Relaxed crystal structures

Sr2ScReO6 (I4/m), relaxed in r2SCAN:
{"group": "I4/m", "cell": {"a": 5.624, "c": 8.101}, "sites": [["Sr", "4d", 0, 0.5, 0.25], ["Sc", "2a", 0, 0, 0], ["Re", "2b", 0, 0, 0.5], ["O", "4e", 0, 0, 0.2565], ["O", "8h", 0.2184, 0.2977, 0]]}

Sr2RhOsO6 (I4/m), relaxed in r2SCAN:
{"group": "I4/m", "cell": {"a": 5.524, "c": 8.04}, "sites": [["Sr", "4d", 0, 0.5, 0.25], ["Rh", "2a", 0, 0, 0], ["Os", "2b", 0, 0, 0.5], ["O", "4e", 0, 0, 0.2547], ["O", "8h", 0.2022, 0.3083, 0]]}
